Relaxed structures: Al0.1875Ga0.8125N/Al0.8125Ga0.1875N on Al0.1875Ga0.8125N(0001)

Each layer is strained to the substrate's lattice, and an alloy is one quasirandom cell.

A superlattice of the two layers (Al25Ga23N48), relaxed in r2SCAN:
96
Lattice="6.334 0 0 -3.167 5.4854 0 0 0 30.3525" pbc="T T T"
N -0.003 3.618 0.65
N 1.584 0.952 0.672
N 4.751 0.956 0.679
N 3.17 3.618 0.653
Al 0.001 1.828 1.263
Al 3.167 1.83 1.27
Ga -1.585 4.57 1.28
Ga 1.585 4.569 1.274
N 0.001 1.829 3.157
N 3.166 1.869 3.175
N -1.618 4.551 3.236
N 1.618 4.55 3.232
Ga 1.585 0.921 3.817
Ga 4.749 0.92 3.815
Al 3.167 3.649 3.824
Ga 0.001 3.65 3.829
N 3.167 3.653 5.728
N 1.583 0.916 5.777
N 4.75 0.916 5.775
N 0 3.654 5.787
Ga -0.001 1.825 6.415
Ga 3.167 1.833 6.404
Ga -1.591 4.569 6.402
Ga 1.59 4.569 6.402
N -0.001 1.825 8.373
N 3.167 1.828 8.363
N -1.587 4.573 8.369
N 1.586 4.574 8.369
Ga 1.586 0.916 9.01
Ga 4.747 0.916 9.012
Ga 0 3.657 8.999
Ga 3.166 3.654 9.003
N 1.586 0.953 10.982
N 4.747 0.953 10.986
N 0 3.619 10.961
N 3.166 3.615 10.96
Al 0.001 1.826 11.557
Al 3.165 1.828 11.574
Ga -1.585 4.571 11.572
Ga 1.584 4.569 11.577
N 0.002 1.829 13.45
N 3.164 1.868 13.481
N 1.615 4.548 13.539
N -1.617 4.551 13.53
Ga 1.58 0.918 14.124
Ga 4.752 0.922 14.115
Ga -0.004 3.647 14.133
Al 3.17 3.651 14.123
N 3.204 3.674 16.022
N 1.548 0.897 16.093
N 4.788 0.937 16.072
N -0.034 3.632 16.1
Al 0.002 1.829 16.683
Ga 3.168 1.834 16.674
Al -1.587 4.568 16.666
Ga 1.59 4.567 16.669
N -0.001 1.827 18.582
N 3.168 1.831 18.63
N -1.587 4.569 18.571
N 1.587 4.57 18.63
Al 1.58 0.911 19.162
Al 4.754 0.917 19.175
Al -0.005 3.655 19.163
Al 3.172 3.659 19.178
N 1.584 0.913 21.054
N 4.75 0.917 21.066
N -0.003 3.657 21.06
N 3.17 3.656 21.067
Al 0.002 1.827 21.629
Al 3.165 1.827 21.638
Al -1.584 4.574 21.631
Al 1.584 4.572 21.629
N 0.003 1.79 23.516
N 3.164 1.827 23.541
N -1.616 4.594 23.518
N 1.615 4.59 23.522
Al 1.581 0.913 24.117
Al 4.753 0.917 24.104
Ga -0.003 3.656 24.124
Al 3.17 3.659 24.106
N 1.548 0.895 26.018
N 4.787 0.937 25.996
N 3.203 3.679 26
N -0.034 3.638 26.08
Al 0.002 1.822 26.63
Ga 3.168 1.828 26.622
Al -1.588 4.578 26.632
Ga 1.591 4.578 26.635
N 0 1.823 28.531
N -1.586 4.577 28.534
N 3.168 1.827 28.579
N 1.587 4.577 28.593
Al 1.58 0.915 29.126
Al 4.755 0.921 29.137
Al -0.005 3.653 29.11
Al 3.173 3.658 29.125

A superlattice of the two layers (Al25Ga23N48), relaxed in r2SCAN:
96
Lattice="6.334 0 0 -3.167 5.4854 0 0 0 30.3525" pbc="T T T"
N 0.001 1.83 0.617
N 3.167 1.869 0.633
N -1.617 4.551 0.635
N 1.618 4.55 0.631
Ga 1.585 0.914 1.258
Ga 4.75 0.913 1.255
Ga 0.001 3.659 1.26
Al 3.167 3.657 1.251
N 1.583 0.914 3.214
N 4.751 0.914 3.212
N 0 3.658 3.219
N 3.167 3.658 3.158
Ga 0 1.827 3.846
Ga 3.167 1.835 3.834
Ga -1.591 4.569 3.839
Ga 1.591 4.569 3.839
N 0 1.826 5.806
N 3.167 1.829 5.795
N -1.586 4.573 5.805
N 1.586 4.574 5.805
Ga 1.586 0.918 6.445
Ga 4.748 0.918 6.445
Ga 0 3.657 6.435
Ga 3.167 3.654 6.438
N 1.586 0.954 8.419
N 4.748 0.954 8.419
N 0 3.619 8.398
N 3.167 3.615 8.393
Al 0 1.826 8.995
Al 3.167 1.829 9.007
Ga -1.586 4.57 9.008
Ga 1.586 4.57 9.008
N 0 1.828 10.89
N 3.167 1.869 10.911
N -1.618 4.551 10.967
N 1.618 4.551 10.968
Ga 1.584 0.92 11.552
Ga 4.75 0.92 11.551
Al 3.167 3.65 11.557
Ga 0 3.65 11.562
N 1.583 0.916 13.512
N 4.75 0.916 13.512
N 0 3.653 13.519
N 3.167 3.652 13.46
Ga 3.167 1.834 14.141
Ga -1.591 4.567 14.137
Ga 1.59 4.567 14.136
Ga 0 1.827 14.154
N -0.001 1.827 16.117
N 3.167 1.83 16.108
N -1.587 4.569 16.107
N 1.586 4.569 16.108
Al 1.585 0.914 16.668
Al 4.748 0.913 16.67
Al 0 3.658 16.67
Al 3.166 3.655 16.673
N 1.586 0.914 18.559
N 4.747 0.914 18.563
N 0 3.658 18.565
N 3.166 3.654 18.565
Al 0.001 1.826 19.129
Al 3.165 1.827 19.142
Al -1.585 4.573 19.131
Al 1.584 4.572 19.135
N 0.002 1.789 21.018
N 3.164 1.827 21.043
N -1.617 4.593 21.019
N 1.616 4.59 21.026
Al 1.58 0.913 21.618
Al 4.753 0.916 21.609
Ga -0.003 3.655 21.625
Al 3.17 3.658 21.609
N 1.548 0.894 23.521
N 4.787 0.936 23.501
N 3.204 3.678 23.501
N -0.034 3.637 23.581
Al 0.002 1.822 24.135
Ga 3.167 1.829 24.125
Al -1.588 4.576 24.133
Ga 1.591 4.576 24.135
N 0 1.825 26.038
N -1.586 4.573 26.033
N 3.168 1.829 26.085
N 1.586 4.573 26.09
Al 1.58 0.911 26.625
Al 4.755 0.917 26.635
Al -0.005 3.656 26.618
Al 3.173 3.66 26.63
N 1.583 0.911 28.519
N 4.751 0.915 28.525
N -0.003 3.658 28.515
N 3.17 3.659 28.517
Al 0.001 1.83 29.085
Al 3.167 1.832 29.09
Al -1.585 4.57 29.094
Al 1.586 4.569 29.087
